Relaxed surfaces of CuNiBi (Fm-3m)

Miller indices refer to the conventional cell with roughly a = 11.7 Å. A slab's termination, or an adsorbate's site, needn't be the most stable one. Unless it was free, the lattice is the bulk crystal's, which may come from another functional.

A (111) slab (16 Bi, 16 Cu and 16 Ni atoms), relaxed in RPBE with the first 28 atoms held:
48
Lattice="8.5194 0 0 -4.2597 7.378 0 0 0 28.3721" pbc="T T F"
Cu 0 0 10.708
Cu 4.26 0 10.708
Cu -2.13 3.689 10.708
Cu 2.13 3.689 10.708
Ni 0 2.368 11.545
Ni -2.209 6.194 11.545
Ni 2.209 6.194 11.545
Bi 0 4.919 12.447
Bi 2.281 1.317 12.57
Bi 6.238 1.317 12.57
Bi 4.26 4.744 12.57
Ni 0 0 13.22
Cu 0 2.459 14.186
Cu 4.26 2.459 14.186
Cu -2.13 6.148 14.186
Cu 2.13 6.148 14.186
Ni 0 4.919 15.153
Bi 4.26 0.175 15.802
Bi 2.281 3.602 15.802
Bi 6.238 3.602 15.802
Bi 0 0 15.925
Ni 0 2.551 16.827
Ni -2.051 6.103 16.827
Ni 2.051 6.103 16.827
Cu 2.13 1.23 17.664
Cu 6.39 1.23 17.664
Cu 0 4.919 17.664
Cu 4.26 4.919 17.664
Cu 0 4.919 7.794
Ni 0 0 8.37
Bi 0 2.522 8.812
Bi -2.076 6.117 8.812
Bi 2.076 6.117 8.812
Bi 4.26 2.459 9.047
Ni 2.065 1.192 9.912
Ni 6.454 1.192 9.912
Ni 4.26 4.993 9.912
Ni -2.055 3.732 18.421
Ni 2.055 3.732 18.421
Ni 0 7.291 18.421
Bi 4.26 2.459 19.55
Bi 0 2.207 19.57
Bi -2.348 6.274 19.57
Bi 2.348 6.274 19.57
Ni 0 4.919 20.053
Cu -2.046 3.737 20.869
Cu 2.046 3.737 20.869
Cu 0 7.282 20.869

A (111) slab with H added as an adsorbate (16 Bi, 16 Cu, 1 H and 16 Ni atoms), relaxed in RPBE with the first 37 atoms held:
49
Lattice="8.5194 0 0 -4.2597 7.378 0 0 0 28.3721" pbc="T T F"
Cu 0 4.919 6.544
Ni 0 0 7.12
Bi 0 2.522 7.562
Bi -2.076 6.117 7.562
Bi 2.076 6.117 7.562
Bi 4.26 2.459 7.797
Ni 2.065 1.192 8.662
Ni 6.454 1.192 8.662
Ni 4.26 4.993 8.662
Cu 0 0 9.458
Cu 4.26 0 9.458
Cu -2.13 3.689 9.458
Cu 2.13 3.689 9.458
Ni 0 2.368 10.295
Ni -2.209 6.194 10.295
Ni 2.209 6.194 10.295
Bi 0 4.919 11.197
Bi 2.281 1.317 11.32
Bi 6.238 1.317 11.32
Bi 4.26 4.744 11.32
Ni 0 0 11.97
Cu 0 2.459 12.936
Cu 4.26 2.459 12.936
Cu -2.13 6.148 12.936
Cu 2.13 6.148 12.936
Ni 0 4.919 13.903
Bi 4.26 0.175 14.552
Bi 2.281 3.602 14.552
Bi 6.238 3.602 14.552
Bi 0 0 14.675
Ni 0 2.551 15.577
Ni -2.051 6.103 15.577
Ni 2.051 6.103 15.577
Cu 2.13 1.23 16.414
Cu 6.39 1.23 16.414
Cu 0 4.919 16.414
Cu 4.26 4.919 16.414
Ni -2.067 3.725 17.17
Ni 2.058 3.74 17.177
Ni 0.008 7.29 17.177
Bi 0.019 2.197 18.252
Bi -2.348 6.296 18.252
Bi 2.362 6.282 18.298
Bi 4.302 2.484 18.377
Ni 0.028 4.935 18.951
Cu 2.099 3.735 19.613
Cu -2.008 3.759 19.643
Cu 0.024 7.328 19.613
H -0.65 4.543 20.347

A (111) slab with H added as an adsorbate (16 Bi, 16 Cu, 1 H and 16 Ni atoms), relaxed in RPBE with the first 37 atoms held:
49
Lattice="8.5194 0 0 -4.2597 7.378 0 0 0 28.3721" pbc="T T F"
Cu 0 4.919 6.544
Ni 0 0 7.12
Bi 0 2.522 7.562
Bi -2.076 6.117 7.562
Bi 2.076 6.117 7.562
Bi 4.26 2.459 7.797
Ni 2.065 1.192 8.662
Ni 6.454 1.192 8.662
Ni 4.26 4.993 8.662
Cu 0 0 9.458
Cu 4.26 0 9.458
Cu -2.13 3.689 9.458
Cu 2.13 3.689 9.458
Ni 0 2.368 10.295
Ni -2.209 6.194 10.295
Ni 2.209 6.194 10.295
Bi 0 4.919 11.197
Bi 2.281 1.317 11.32
Bi 6.238 1.317 11.32
Bi 4.26 4.744 11.32
Ni 0 0 11.97
Cu 0 2.459 12.936
Cu 4.26 2.459 12.936
Cu -2.13 6.148 12.936
Cu 2.13 6.148 12.936
Ni 0 4.919 13.903
Bi 4.26 0.175 14.552
Bi 2.281 3.602 14.552
Bi 6.238 3.602 14.552
Bi 0 0 14.675
Ni 0 2.551 15.577
Ni -2.051 6.103 15.577
Ni 2.051 6.103 15.577
Cu 2.13 1.23 16.414
Cu 6.39 1.23 16.414
Cu 0 4.919 16.414
Cu 4.26 4.919 16.414
Ni -2.063 3.715 17.19
Ni 2.052 3.734 17.18
Ni 0.011 7.307 17.19
Bi -2.379 6.292 18.22
Bi 0.015 2.177 18.278
Bi 2.382 6.277 18.278
Bi 4.32 2.425 18.415
Ni 0.095 4.864 18.903
Cu 2.147 3.679 19.613
Cu -1.96 3.836 19.653
Cu -0.042 7.158 19.653
H -0.508 5.212 20.308
